Relaxed crystal structures

SrBi2Po4 (R-3m), relaxed in r2SCAN:
{"group": "R-3m", "cell": {"a": 4.615, "c": 44.288}, "sites": [["Sr", "3a", 0, 0, 0], ["Bi", "6c", 0, 0, 0.4275], ["Po", "6c", 0, 0, 0.1329], ["Po", "6c", 0, 0, 0.286]]}

SrBi2Te4 (R-3m), relaxed in LDA:
{"group": "R-3m", "cell": {"a": 4.421, "c": 41.55}, "sites": [["Sr", "3a", 0, 0, 0], ["Bi", "6c", 0, 0, 0.429], ["Te", "6c", 0, 0, 0.1356], ["Te", "6c", 0, 0, 0.2856]]}

KSrBi (P63/mmc), relaxed in r2SCAN:
{"group": "P6_3/mmc", "cell": {"a": 5.928, "c": 7.325}, "sites": [["K", "2a", 0, 0, 0], ["Sr", "2d", "1/3", "2/3", 0.75], ["Bi", "2c", "1/3", "2/3", 0.25]]}

NaSrBi (P63/mmc), relaxed in r2SCAN:
{"group": "P6_3/mmc", "cell": {"a": 5.753, "c": 7.035}, "sites": [["Na", "2a", 0, 0, 0], ["Sr", "2d", "1/3", "2/3", 0.75], ["Bi", "2c", "1/3", "2/3", 0.25]]}

K3NaSr4Bi4 (P-3m1), relaxed in r2SCAN:
{"group": "P-3m1", "cell": {"a": 5.882, "c": 14.554}, "sites": [["Na", "1a", 0, 0, 0], ["K", "1b", 0, 0, 0.5], ["K", "2c", 0, 0, 0.2463], ["Bi", "2d", "1/3", "2/3", 0.1225], ["Sr", "2d", "1/3", "2/3", 0.8824], ["Sr", "2d", "1/3", "2/3", 0.3745], ["Bi", "2d", "1/3", "2/3", 0.6271]]}
